Crystal record: YPtAlGe (Cmcm)

YPtAlGe was built from LaPtAlGe (Cmcm; itself a constructed crystal) by replacing La by Y.

The geometry is from PBEsol (GPAW, 500 eV cutoff) under symmetry constraints. Values from the machine-learned potential SevenNet-l3i5 and r2SCAN (VASP) follow a separate relaxation.

Computing times, on virtual CPUs of a shared Intel Xeon server
Method | k-points | One run
PBEsol (GPAW) | 9×9×9 | 2.1 min on 8 CPUs
r2SCAN (VASP) | 9×9×9 | not given
SevenNet-l3i5 | n/a | under 1 s on 1 CPU
One run is the wall time to compute the 8-atom cell from scratch, at fixed geometry with those k-points, plus any analysis of its bands, orbitals and charges, which differs between methods.

The density of states is a broadened average over interpolated bands, and can be 20% or more from the value at the Fermi level itself.

data_YPtAlGe
_symmetry_space_group_name_H-M 'Cmcm'
_symmetry_Int_Tables_number 63
_cell_length_a 3.928
_cell_length_b 18.135
_cell_length_c 4.266
_cell_angle_alpha 90
_cell_angle_beta 90
_cell_angle_gamma 90
loop_
_atom_site_label
_atom_site_fract_x
_atom_site_fract_y
_atom_site_fract_z
Al1 0 0.7459 0.25
Ge1 0 0.4654 0.25
Y1 0 0.0997 0.25
Pt1 0 0.3312 0.25

At 0 K, SevenNet-l3i5 finds no imaginary vibration in a supercell of 32 atoms.

Formation energy (eV/atom): PBEsol gives −1.001, SevenNet-l3i5 gives −1.050, r2SCAN gives −1.094
Volume per atom (Å³): PBEsol gives 19.00, SevenNet-l3i5 gives 19.68, r2SCAN gives 19.34
Bulk modulus (GPa): SevenNet-l3i5 gives 106
Density of states at E_F (states/eV per atom): PBEsol gives 0.50, r2SCAN gives 0.52

It has no band gap in PBEsol.